Relaxed point defects in Ga3AlO6 (P-1)

Each is one defect in a periodic cell, named by the atoms that it adds and removes. Nearby atoms may have rearranged, and its site needn't be the most stable one. Unless it was free, the lattice is the bulk crystal's, which may come from another functional.

F in place of one O atom (Al10FGa30O59, charge -1), loosely relaxed in HSE06:
100
Lattice="4.5004 7.4543 5.6025 7.4972 -4.6652 5.5853 9.0047 -1.3901 -5.5928" pbc="T T T"
O 7.473 -1.036 -4.297
O 8.912 -2.477 -2.236
O 12.038 -2.499 -2.214
Ga 5.864 0.658 -1.659
Ga 8.919 0.707 -1.65
Ga 11.98 0.695 -1.646
O 10.449 -0.284 -1.422
O 4.27 -0.228 -1.447
O 7.42 -0.311 -1.347
O 13.466 -0.339 -1.334
Ga 10.474 -2.175 -1.114
Al 7.477 -2.152 -1.043
Al 13.48 -2.173 -1.027
Ga 12.067 3.902 -1.039
O 13.536 -4.002 -0.384
O 5.962 2.008 -0.357
O 9.042 2.05 -0.357
O 11.944 1.991 -0.314
O 5.982 -1.966 0.293
O 8.946 -1.996 0.283
O 12.041 -1.983 0.282
O 14.914 -1.99 0.366
O 10.491 4.021 0.378
O 13.545 3.965 0.371
Ga 12 -3.854 1.011
Al 14.98 -3.833 0.998
Al 4.481 2.197 0.993
Ga 7.513 2.183 1.048
Al 10.507 2.166 1
Ga 13.488 2.149 1.116
O 1.492 0.292 1.245
O 4.477 0.335 1.292
O 10.497 0.318 1.308
O 7.511 0.289 1.371
O 13.5 0.282 1.422
Ga 2.997 -0.71 1.585
Ga 5.976 -0.667 1.631
Ga 9.017 -0.718 1.649
Ga 11.979 -0.708 1.642
Ga 13.472 5.399 1.584
Ga 15.024 -0.697 1.676
Ga 10.501 5.377 1.654
O 7.517 -3.438 2.041
O 10.471 -3.409 2.018
O 5.939 2.474 2.142
O 13.533 -3.522 2.158
O 16.425 -3.503 2.168
O 3.036 2.508 2.178
O 9.078 2.483 2.163
O 11.933 2.503 2.179
O 15.079 2.474 2.182
O 5.928 -1.081 3.414
O 9.074 -1.061 3.449
O 11.954 -1.091 3.43
O 4.545 4.704 3.436
O 7.48 4.7 3.405
O 10.514 4.97 3.434
O 15.095 -1.099 3.459
O 17.995 -1.095 3.455
Ga 7.806 -3.782 3.874
Ga 10.192 -3.727 3.859
Ga 5.967 2.008 3.906
Ga 9.029 2.081 3.943
Ga 15.089 2.042 3.954
Ga 12.021 2.088 3.955
Ga 18.146 2.065 3.964
O 7.508 1.096 4.211
O 13.539 1.103 4.237
F 6.022 6.556 4.228
O 10.529 1.08 4.298
O 16.605 1.063 4.291
Ga 8.942 5.319 4.537
Ga 7.488 -0.768 4.555
Ga 13.514 -0.792 4.552
Al 16.546 -0.777 4.611
Al 10.531 -0.742 4.623
Al 6.016 4.925 4.601
O 14.954 3.418 5.189
O 12.049 3.468 5.183
O 7.382 -2.543 5.311
O 10.605 -2.504 5.285
O 6.042 3.274 5.285
O 8.987 3.378 5.277
O 9.051 -0.569 5.956
O 12.025 -0.601 5.975
O 15.058 -0.606 5.954
O 7.462 5.318 5.969
Al 13.49 3.629 6.549
Ga 8.99 -2.442 6.63
Al 7.534 3.53 6.648
Ga 10.498 3.594 6.623
O 7.515 1.71 6.952
O 10.544 1.697 7.008
O 16.484 1.704 6.972
O 13.507 1.777 6.984
Ga 9.023 0.73 7.275
Ga 12.044 0.699 7.303
Ga 14.981 0.716 7.283
O 8.966 3.894 7.781
O 10.72 2.538 9.778

F in place of one O atom (Al10FGa30O59, atomic moments summing to 0.7 μB), relaxed in HSE06:
100
Lattice="4.5004 7.4543 5.6025 7.4972 -4.6652 5.5853 9.0047 -1.3901 -5.5928" pbc="T T T"
O 7.485 -1.045 -4.291
O 8.925 -2.496 -2.213
O 12.051 -2.513 -2.191
Ga 5.935 0.66 -1.656
Ga 8.95 0.706 -1.646
Ga 12.003 0.675 -1.64
O 10.47 -0.293 -1.41
O 4.348 -0.239 -1.426
O 13.493 -0.35 -1.327
O 7.46 -0.322 -1.333
Ga 10.486 -2.183 -1.095
Al 7.49 -2.162 -1.032
Al 13.497 -2.185 -1.02
Ga 12.04 3.891 -1.045
O 13.54 -4.012 -0.38
O 5.96 2.004 -0.35
O 9.046 2.05 -0.357
O 11.961 1.997 -0.329
O 6.003 -1.983 0.313
O 8.953 -2.018 0.31
O 12.039 -1.999 0.309
O 14.944 -2.023 0.36
O 10.489 4.022 0.365
O 13.554 4.002 0.355
Ga 12.01 -3.868 1.011
Al 14.985 -3.857 1.003
Al 4.493 2.188 1.004
Al 10.502 2.175 0.998
Ga 7.512 2.189 1.052
Ga 13.492 2.162 1.091
O 1.502 0.294 1.286
O 4.485 0.335 1.308
O 10.495 0.329 1.313
O 7.513 0.297 1.381
O 13.504 0.285 1.405
Ga 3.006 -0.711 1.616
Ga 5.983 -0.669 1.641
Ga 9.017 -0.713 1.648
Ga 11.98 -0.693 1.643
Ga 13.482 5.394 1.615
Ga 15.021 -0.706 1.663
Ga 10.509 5.368 1.653
O 10.446 -3.478 2.056
O 13.542 -3.532 2.159
O 16.431 -3.519 2.163
O 3.057 2.515 2.184
O 5.942 2.501 2.151
O 9.072 2.511 2.165
O 11.935 2.515 2.165
O 15.069 2.491 2.172
O 5.943 -1.12 3.417
O 9.071 -1.105 3.444
O 11.939 -1.126 3.424
O 15.082 -1.118 3.445
O 17.979 -1.1 3.437
O 4.568 4.83 3.44
O 7.44 4.838 3.416
O 10.528 4.969 3.438
Ga 7.627 -3.821 3.877
Ga 10.368 -3.766 3.864
Ga 5.977 2.036 3.917
Ga 15.053 2.044 3.941
Ga 9.025 2.075 3.937
Ga 12.004 2.092 3.941
Ga 18.068 2.076 3.945
O 7.506 1.092 4.206
O 13.513 1.093 4.222
O 10.52 1.068 4.281
O 16.562 1.056 4.276
F 6.009 6.796 4.317
Ga 13.506 -0.802 4.536
Ga 8.961 5.301 4.536
Ga 7.497 -0.773 4.552
Al 10.517 -0.754 4.613
Al 16.531 -0.783 4.597
Al 6.009 5.042 4.609
O 14.955 3.406 5.206
O 12.04 3.456 5.197
O 7.43 -2.6 5.285
O 10.563 -2.557 5.272
O 6.039 3.338 5.256
O 8.969 3.393 5.253
O 15.049 -0.609 5.941
O 9.046 -0.587 5.951
O 11.991 -0.628 5.96
O 7.453 5.356 5.958
Al 13.491 3.6 6.537
Al 7.512 3.545 6.622
Ga 10.491 3.589 6.616
Ga 8.999 -2.448 6.665
O 7.5 1.717 6.928
O 10.529 1.7 6.984
O 16.495 1.699 6.968
O 13.496 1.764 6.957
Ga 9.006 0.735 7.259
Ga 12.029 0.695 7.266
Ga 14.981 0.721 7.251
O 12.046 3.965 7.681
O 8.952 3.899 7.758
O 10.632 2.531 9.778

Mo in place of one Ga atom (Al10Ga29MoO60, charge +3), loosely relaxed in r2SCAN:
100
Lattice="4.5004 7.4543 5.6025 7.4972 -4.6652 5.5853 9.0047 -1.3901 -5.5928" pbc="T T T"
O 7.473 -1.048 -4.309
O 10.485 -1.057 -4.209
O 12.049 -2.072 -2.137
Mo 12.012 0.396 -1.655
Ga 5.97 0.634 -1.685
Ga 8.837 0.84 -1.703
O 4.451 -0.324 -1.392
O 7.492 -0.345 -1.352
O 10.368 -0.273 -1.378
Ga 12.008 3.921 -1.077
Ga 10.435 -2.286 -1.025
Al 7.494 -2.19 -1.023
Al 13.551 -2.229 -0.961
O 11.967 1.783 -0.546
O 13.485 -4.004 -0.395
O 5.981 1.979 -0.366
O 9.055 2.038 -0.323
O 8.977 -2.054 0.325
O 6.041 -2.001 0.306
O 14.955 -2.05 0.337
O 12.039 -1.948 0.32
O 10.536 3.938 0.35
O 13.497 4.007 0.349
Al 4.583 2.156 0.89
Al 14.959 -3.882 0.974
Ga 11.99 -3.883 1.058
Ga 7.516 2.177 1.063
Al 10.431 2.175 1.095
Ga 13.619 2.215 1.186
O 10.501 0.336 1.295
O 4.5 0.374 1.312
O 7.524 0.294 1.392
O 13.531 0.309 1.368
Ga 3.011 -0.673 1.57
Ga 5.99 -0.682 1.621
Ga 10.516 5.327 1.639
Ga 13.461 5.391 1.637
Ga 9.027 -0.732 1.655
Ga 11.999 -0.669 1.707
Ga 15.04 -0.72 1.652
O 7.563 -3.491 2.138
O 10.426 -3.508 2.138
O 13.545 -3.521 2.142
O 16.426 -3.521 2.099
O 5.929 2.53 2.135
O 11.96 2.467 2.109
O 9.047 2.546 2.215
O 3.064 2.44 2.307
O 15.139 2.594 2.251
O 15.101 -1.201 3.429
O 17.971 -1.192 3.424
O 5.905 -1.105 3.407
O 7.408 4.857 3.439
O 10.566 4.891 3.422
O 13.44 4.914 3.409
O 11.945 -1.171 3.456
O 9.072 -1.139 3.45
O 4.554 4.884 3.45
Ga 7.51 -3.99 3.886
Ga 10.459 -3.957 3.915
Ga 12.012 2.1 3.935
Ga 17.99 2.091 3.923
Ga 6.13 2.261 3.915
Ga 15.053 1.996 3.992
Ga 9.059 2.062 3.988
O 7.509 1.114 4.231
O 13.506 1.056 4.183
O 10.546 1.04 4.275
O 16.555 0.999 4.289
O 4.633 1.095 4.316
Ga 7.479 -0.777 4.491
Ga 13.532 -0.826 4.524
Ga 8.996 5.237 4.516
Al 10.513 -0.785 4.61
Al 16.534 -0.817 4.593
Al 5.996 5.274 4.604
O 7.411 -2.652 5.195
O 12.057 3.437 5.226
O 10.523 -2.642 5.281
O 8.963 3.404 5.28
O 14.999 3.374 5.253
O 6.039 3.46 5.303
O 15.047 -0.634 5.926
O 11.937 -0.689 5.983
O 9.054 -0.629 5.954
O 7.448 5.414 5.952
Ga 8.886 -2.499 6.48
Al 7.53 3.595 6.626
Ga 10.505 3.602 6.641
Al 13.48 3.568 6.598
O 13.494 1.734 6.914
O 7.496 1.757 6.949
O 10.51 1.711 6.994
O 16.502 1.671 6.98
Ga 12.017 0.691 7.245
Ga 8.987 0.728 7.253
Ga 14.975 0.693 7.255
O 8.945 3.998 7.763
O 10.494 2.497 9.785
O 13.488 2.441 9.876

Mo in place of one Ga atom (Al10Ga29MoO60, charge +1, atomic moments summing to 1.9 μB), loosely relaxed in r2SCAN:
100
Lattice="4.5004 7.4543 5.6025 7.4972 -4.6652 5.5853 9.0047 -1.3901 -5.5928" pbc="T T T"
O 7.501 -1.047 -4.272
O 8.945 -2.53 -2.173
O 12.07 -2.546 -2.142
Ga 6.01 0.677 -1.653
Ga 8.98 0.701 -1.581
Ga 12.044 0.661 -1.603
O 4.484 -0.296 -1.384
O 10.499 -0.307 -1.427
O 13.537 -0.354 -1.305
O 7.505 -0.345 -1.328
Ga 10.499 -2.197 -1.05
Ga 11.995 3.858 -1.061
Al 7.504 -2.184 -1.009
Al 13.51 -2.186 -1
O 13.523 -4.013 -0.366
O 5.974 2.002 -0.33
O 11.965 2.007 -0.326
O 9.048 2.056 -0.334
O 6.039 -1.994 0.324
O 8.966 -2.037 0.341
O 12.04 -2 0.334
O 10.472 4.018 0.347
O 13.542 4.049 0.328
O 14.975 -2.056 0.357
Ga 11.989 -3.863 1.044
Al 14.927 -3.886 0.969
Al 4.544 2.185 1.011
Al 10.504 2.195 1.015
Ga 7.524 2.207 1.074
Ga 13.512 2.191 1.058
O 4.495 0.347 1.329
O 10.494 0.347 1.317
O 1.531 0.235 1.39
O 7.53 0.31 1.393
O 13.514 0.306 1.392
Ga 6.002 -0.664 1.636
Ga 3.073 -0.775 1.671
Ga 9.028 -0.719 1.663
Ga 11.989 -0.672 1.653
Ga 15.019 -0.707 1.653
Ga 13.457 5.331 1.657
Ga 10.516 5.35 1.654
O 10.426 -3.504 2.141
O 16.409 -3.555 2.17
O 7.56 -3.503 2.154
O 13.549 -3.522 2.161
O 3.131 2.527 2.213
O 5.958 2.544 2.163
O 9.08 2.553 2.178
O 11.948 2.554 2.156
O 15.067 2.556 2.168
O 11.947 -1.161 3.42
O 15.076 -1.166 3.431
O 17.934 -1.163 3.407
O 5.925 -1.147 3.407
O 4.562 4.922 3.438
O 7.433 4.929 3.421
O 10.568 4.924 3.438
O 9.072 -1.15 3.456
Ga 7.493 -4.013 3.906
Ga 10.476 -3.962 3.91
Ga 5.994 2.108 3.945
Ga 9.027 2.073 3.943
Ga 11.994 2.115 3.938
Ga 15.016 2.067 3.936
Ga 17.973 2.11 3.928
O 7.5 1.093 4.204
O 13.493 1.084 4.201
O 19.475 1.085 4.195
O 16.509 1.042 4.256
O 10.522 1.051 4.264
Ga 7.47 -0.788 4.5
Ga 13.51 -0.804 4.533
Ga 8.996 5.26 4.527
Al 10.537 -0.77 4.571
Al 16.511 -0.788 4.588
Al 6.006 5.268 4.586
O 7.389 -2.668 5.228
O 6.036 3.444 5.241
O 12.041 3.451 5.239
O 10.551 -2.624 5.251
O 8.962 3.404 5.254
O 14.958 3.398 5.255
O 11.956 -0.659 5.943
O 9.038 -0.578 5.93
O 15.042 -0.608 5.922
O 7.463 5.405 5.939
Mo 8.968 -2.495 6.637
Al 7.487 3.583 6.584
Ga 10.502 3.607 6.641
Al 13.487 3.585 6.586
O 7.48 1.749 6.904
O 13.488 1.751 6.915
O 10.522 1.715 6.967
O 16.51 1.705 6.974
Ga 12.022 0.686 7.239
Ga 14.983 0.727 7.232
Ga 8.989 0.779 7.255
O 8.928 3.943 7.739
O 13.499 2.456 9.883

Mo in place of one Ga atom (Al10Ga29MoO60, charge -1, atomic moments summing to 3.5 μB), loosely relaxed in r2SCAN:
100
Lattice="4.5004 7.4543 5.6025 7.4972 -4.6652 5.5853 9.0047 -1.3901 -5.5928" pbc="T T T"
O 7.485 -1.057 -4.27
O 10.517 -1.217 -4.126
O 12.081 -2.566 -2.134
Ga 6.013 0.666 -1.652
Ga 8.967 0.704 -1.633
Ga 12.029 0.663 -1.637
O 4.489 -0.316 -1.392
O 10.488 -0.307 -1.405
O 7.5 -0.364 -1.308
O 13.526 -0.355 -1.313
Ga 10.495 -2.201 -1.064
Ga 11.997 3.856 -1.06
Al 7.5 -2.194 -0.994
Al 13.512 -2.187 -0.995
O 13.527 -4.014 -0.351
O 5.984 2.001 -0.338
O 9.045 2.049 -0.345
O 11.96 2 -0.334
O 6.039 -2.004 0.331
O 8.963 -2.048 0.347
O 12.038 -1.998 0.331
O 14.953 -2.044 0.345
O 10.463 4.011 0.346
O 13.534 4.047 0.329
Ga 11.99 -3.863 1.047
Al 14.947 -3.88 0.994
Al 4.543 2.187 0.994
Al 10.5 2.189 0.999
Ga 7.526 2.2 1.059
Ga 13.511 2.195 1.054
O 4.494 0.346 1.319
O 10.492 0.353 1.316
O 7.526 0.307 1.395
O 13.522 0.313 1.388
Ga 5.995 -0.667 1.642
Ga 11.993 -0.663 1.639
Ga 3.056 -0.77 1.673
Ga 9.028 -0.72 1.655
Ga 15.023 -0.716 1.653
Ga 10.511 5.337 1.662
Ga 13.455 5.335 1.679
O 10.426 -3.511 2.143
O 5.964 2.545 2.149
O 11.941 2.553 2.145
O 7.566 -3.507 2.164
O 13.536 -3.517 2.166
O 16.322 -3.509 2.186
O 3.181 2.564 2.207
O 9.08 2.553 2.17
O 15.071 2.561 2.166
O 9.075 -1.156 3.442
O 17.933 -1.154 3.411
O 5.924 -1.147 3.411
O 11.95 -1.133 3.408
O 15.071 -1.14 3.439
O 4.574 4.923 3.447
O 7.429 4.916 3.426
O 10.566 4.9 3.448
O 13.42 4.883 3.451
Ga 7.5 -4.007 3.925
Ga 10.489 -3.955 3.921
Ga 5.981 2.113 3.934
Ga 9.022 2.069 3.938
Ga 11.997 2.126 3.931
Ga 15.023 2.073 3.935
Ga 17.979 2.114 3.938
O 7.488 1.097 4.188
O 10.528 1.059 4.248
O 13.496 1.098 4.198
O 19.478 1.082 4.195
O 16.514 1.044 4.266
Ga 7.481 -0.788 4.511
Ga 13.505 -0.794 4.529
Ga 8.994 5.248 4.534
Al 10.532 -0.766 4.571
Al 16.511 -0.791 4.587
Al 6.008 5.272 4.6
O 7.368 -2.659 5.222
O 10.63 -2.601 5.205
O 6.037 3.443 5.242
O 8.96 3.39 5.26
O 12.037 3.442 5.255
O 14.959 3.395 5.263
O 11.98 -0.641 5.931
O 15.048 -0.604 5.922
O 9.049 -0.501 5.871
O 7.47 5.392 5.938
Mo 9.004 -2.478 6.597
Al 7.49 3.58 6.588
Al 13.489 3.583 6.595
Ga 10.504 3.599 6.655
O 7.478 1.755 6.915
O 13.49 1.753 6.92
O 10.524 1.714 6.986
O 16.508 1.7 6.984
Ga 12.022 0.681 7.245
Ga 14.981 0.722 7.24
Ga 8.987 0.759 7.245
O 8.928 3.939 7.745
O 13.51 2.454 9.888

Mo in place of one Ga atom (Al10Ga29MoO60, atomic moments summing to 1 μB), loosely relaxed in r2SCAN:
100
Lattice="4.5004 7.4543 5.6025 7.4972 -4.6652 5.5853 9.0047 -1.3901 -5.5928" pbc="T T T"
O 7.474 -1.059 -4.267
O 10.513 -1.167 -4.187
O 12.063 -2.546 -2.151
Ga 6.014 0.665 -1.652
Ga 8.97 0.715 -1.641
Ga 12.023 0.678 -1.648
O 4.489 -0.315 -1.39
O 10.488 -0.3 -1.405
O 7.503 -0.359 -1.31
O 13.516 -0.349 -1.318
Ga 10.493 -2.189 -1.055
Ga 11.997 3.861 -1.056
Al 7.501 -2.19 -0.998
Al 13.5 -2.182 -1.003
O 13.504 -4.011 -0.359
O 6.001 2.001 -0.34
O 11.961 2.006 -0.333
O 9.048 2.05 -0.343
O 6.037 -2.012 0.332
O 12.03 -1.998 0.331
O 14.942 -2.037 0.341
O 13.539 4.051 0.333
O 8.961 -2.048 0.35
O 10.464 4.012 0.352
Ga 11.979 -3.864 1.045
Al 14.929 -3.877 0.993
Al 4.559 2.186 0.996
Al 10.501 2.186 1.003
Ga 7.533 2.192 1.057
Ga 13.51 2.192 1.051
O 4.498 0.34 1.32
O 10.491 0.348 1.321
O 7.527 0.299 1.396
O 13.52 0.311 1.384
Ga 5.996 -0.673 1.638
Ga 11.993 -0.663 1.637
Ga 3.056 -0.758 1.657
Ga 9.028 -0.723 1.662
Ga 15.018 -0.716 1.651
Ga 10.502 5.339 1.664
Ga 13.448 5.348 1.668
O 10.421 -3.515 2.146
O 13.519 -3.519 2.166
O 16.296 -3.507 2.183
O 5.981 2.538 2.155
O 9.08 2.543 2.176
O 11.944 2.548 2.15
O 3.205 2.568 2.204
O 15.069 2.554 2.164
O 5.912 -1.148 3.404
O 11.961 -1.132 3.404
O 15.072 -1.132 3.436
O 17.936 -1.149 3.415
O 4.569 4.93 3.446
O 7.432 4.918 3.425
O 10.564 4.901 3.447
O 13.43 4.904 3.44
O 9.07 -1.16 3.451
Ga 7.499 -3.996 3.929
Ga 10.49 -3.946 3.927
Ga 5.982 2.101 3.937
Ga 9.019 2.055 3.94
Ga 11.99 2.114 3.934
Ga 15.021 2.072 3.934
Ga 17.979 2.112 3.937
O 7.488 1.081 4.201
O 13.496 1.099 4.2
O 19.479 1.086 4.196
O 10.522 1.045 4.258
O 16.512 1.048 4.264
Ga 7.465 -0.81 4.509
Ga 13.509 -0.794 4.532
Ga 8.994 5.249 4.533
Al 10.543 -0.789 4.572
Al 16.511 -0.789 4.589
Al 6.008 5.272 4.592
O 7.32 -2.665 5.232
O 10.675 -2.61 5.219
O 6.035 3.44 5.237
O 12.034 3.441 5.247
O 8.958 3.388 5.253
O 14.955 3.399 5.255
O 9.046 -0.588 5.893
O 11.992 -0.637 5.932
O 15.049 -0.607 5.927
O 7.466 5.393 5.938
Mo 9 -2.52 6.613
Al 7.488 3.571 6.585
Ga 10.501 3.588 6.649
Al 13.485 3.581 6.596
O 7.485 1.738 6.909
O 13.487 1.749 6.92
O 10.512 1.697 6.976
O 16.501 1.698 6.981
Ga 8.984 0.734 7.245
Ga 12.021 0.68 7.245
Ga 14.976 0.721 7.239
O 8.928 3.929 7.742
O 12.057 3.936 7.765
O 13.509 2.459 9.882

Mo in place of one Ga atom (Al10Ga29MoO60, charge +2, atomic moments summing to 0.9 μB), loosely relaxed in r2SCAN:
100
Lattice="4.5004 7.4543 5.6025 7.4972 -4.6652 5.5853 9.0047 -1.3901 -5.5928" pbc="T T T"
O 7.5 -1.035 -4.276
O 8.948 -2.516 -2.178
O 12.048 -2.519 -2.166
Ga 6.007 0.677 -1.667
Ga 8.973 0.704 -1.553
O 10.494 -0.305 -1.453
Ga 12.039 0.657 -1.548
O 4.484 -0.296 -1.386
O 13.536 -0.352 -1.33
O 7.501 -0.342 -1.338
Al 7.499 -2.181 -1.012
Ga 10.492 -2.195 -1.046
Al 13.496 -2.186 -1.018
Ga 11.999 3.872 -1.044
O 13.526 -4.005 -0.379
O 5.98 1.999 -0.339
O 11.968 2.015 -0.312
O 9.055 2.06 -0.322
O 14.996 -2.063 0.347
O 6.033 -1.99 0.315
O 8.965 -2.03 0.339
O 12.042 -1.994 0.32
O 13.551 4.056 0.332
O 10.476 4.021 0.354
Ga 11.983 -3.856 1.038
Al 14.918 -3.884 0.959
Al 4.573 2.171 0.976
Al 10.508 2.198 1.034
Ga 7.531 2.208 1.085
Ga 13.519 2.19 1.074
O 1.512 0.303 1.333
O 10.495 0.34 1.319
O 4.483 0.352 1.327
O 7.529 0.31 1.402
O 13.515 0.296 1.379
Ga 3.073 -0.784 1.648
Ga 5.998 -0.664 1.624
Ga 9.026 -0.722 1.675
Ga 11.991 -0.679 1.656
Ga 15.019 -0.711 1.65
Ga 13.434 5.324 1.658
Ga 10.507 5.361 1.651
O 10.422 -3.485 2.137
O 16.442 -3.571 2.167
O 7.559 -3.487 2.154
O 13.552 -3.512 2.15
O 3.062 2.472 2.194
O 5.948 2.533 2.161
O 9.082 2.548 2.19
O 11.953 2.547 2.168
O 15.07 2.556 2.172
O 5.913 -1.158 3.395
O 11.957 -1.169 3.423
O 15.091 -1.183 3.425
O 17.944 -1.176 3.418
O 4.549 4.905 3.435
O 7.429 4.925 3.412
O 10.569 4.929 3.431
O 9.065 -1.14 3.484
Ga 7.501 -4.01 3.898
Ga 10.475 -3.975 3.895
Ga 6.002 2.111 3.946
Ga 15.017 2.063 3.94
Ga 17.972 2.11 3.924
Ga 9.032 2.071 3.954
Ga 11.995 2.106 3.951
O 7.504 1.087 4.221
O 13.496 1.074 4.207
O 19.481 1.097 4.2
O 10.521 1.04 4.285
O 16.513 1.037 4.253
Ga 7.441 -0.789 4.473
Ga 13.528 -0.81 4.524
Ga 8.995 5.255 4.511
Al 10.557 -0.777 4.563
Al 16.515 -0.789 4.597
Al 6.003 5.258 4.576
O 6.033 3.443 5.241
O 12.041 3.455 5.238
O 7.446 -2.672 5.263
O 10.551 -2.635 5.253
O 8.959 3.407 5.254
O 14.958 3.402 5.252
O 15.04 -0.611 5.923
O 7.451 5.407 5.929
O 11.938 -0.673 5.961
O 9.056 -0.634 6.009
Al 7.484 3.585 6.581
Ga 10.5 3.618 6.638
Al 13.483 3.592 6.582
Mo 9.002 -2.485 6.667
O 7.476 1.748 6.899
O 13.486 1.758 6.917
O 10.52 1.72 6.965
O 16.505 1.715 6.971
Ga 12.024 0.696 7.239
Ga 14.982 0.731 7.226
Ga 8.984 0.816 7.29
O 8.924 3.945 7.736
O 13.497 2.45 9.881

Mo in place of one Ga atom (Al10Ga29MoO60, charge +3), loosely relaxed in HSE06:
100
Lattice="4.5004 7.4543 5.6025 7.4972 -4.6652 5.5853 9.0047 -1.3901 -5.5928" pbc="T T T"
O 7.515 -1.014 -4.278
O 8.948 -2.496 -2.19
O 12.038 -2.497 -2.18
Ga 5.997 0.675 -1.689
Ga 8.981 0.67 -1.464
O 4.477 -0.278 -1.378
O 7.499 -0.328 -1.364
O 10.495 -0.315 -1.446
Ga 12.038 0.614 -1.442
O 13.545 -0.351 -1.347
Al 7.495 -2.182 -1.017
Ga 10.482 -2.222 -1.05
Al 13.489 -2.195 -1.039
Ga 12.002 3.881 -1.041
O 13.533 -4.009 -0.407
O 5.971 1.997 -0.364
O 11.971 2.019 -0.303
O 9.065 2.064 -0.316
O 15.025 -2.084 0.347
O 6.032 -1.979 0.315
O 8.966 -2.021 0.338
O 12.045 -2 0.317
O 13.549 4.058 0.342
O 10.486 4.028 0.368
Al 14.881 -3.892 0.914
Al 4.622 2.164 0.946
Ga 11.964 -3.86 1.036
Ga 7.546 2.215 1.103
Al 10.519 2.207 1.059
Ga 13.527 2.188 1.093
O 10.503 0.332 1.314
O 1.509 0.352 1.347
O 4.467 0.372 1.327
O 7.529 0.312 1.384
O 13.512 0.279 1.37
Ga 3.064 -0.778 1.638
Ga 15.021 -0.711 1.641
Ga 5.994 -0.649 1.609
Ga 13.435 5.33 1.65
Ga 10.508 5.382 1.646
Ga 9.027 -0.715 1.673
Ga 11.99 -0.691 1.663
O 10.415 -3.5 2.139
O 13.555 -3.523 2.132
O 16.554 -3.575 2.156
O 7.554 -3.493 2.156
O 2.952 2.456 2.204
O 5.946 2.523 2.16
O 9.085 2.536 2.202
O 11.967 2.533 2.182
O 15.071 2.541 2.179
O 11.953 -1.173 3.431
O 15.102 -1.188 3.412
O 17.955 -1.159 3.422
O 5.915 -1.142 3.38
O 4.536 4.9 3.432
O 7.432 4.939 3.407
O 10.567 4.96 3.421
O 9.061 -1.102 3.482
Ga 7.509 -4.025 3.89
Ga 10.454 -4.003 3.885
Ga 15.019 2.048 3.941
Ga 6.011 2.118 3.945
Ga 17.974 2.096 3.907
Ga 9.037 2.069 3.965
Ga 12.004 2.098 3.96
O 7.504 1.093 4.217
O 13.499 1.063 4.207
O 19.487 1.111 4.213
O 10.526 1.048 4.297
O 16.516 1.039 4.253
Ga 7.438 -0.778 4.445
Ga 13.546 -0.816 4.5
Ga 8.994 5.26 4.5
Al 10.551 -0.764 4.558
Al 16.523 -0.784 4.597
Al 5.998 5.25 4.571
O 6.029 3.44 5.238
O 8.96 3.416 5.244
O 14.955 3.393 5.244
O 12.042 3.457 5.229
O 7.552 -2.67 5.261
O 10.42 -2.647 5.256
O 15.038 -0.619 5.926
O 7.447 5.414 5.933
O 11.899 -0.707 5.983
O 9.063 -0.648 6.06
Al 7.485 3.587 6.579
Ga 10.5 3.625 6.634
Al 13.473 3.586 6.58
Mo 9.013 -2.451 6.727
O 7.474 1.741 6.891
O 13.475 1.743 6.91
O 10.524 1.724 6.966
O 16.499 1.715 6.964
Ga 12.014 0.692 7.24
Ga 14.976 0.735 7.221
Ga 8.988 0.853 7.309
O 8.928 3.93 7.731
O 13.489 2.437 9.884
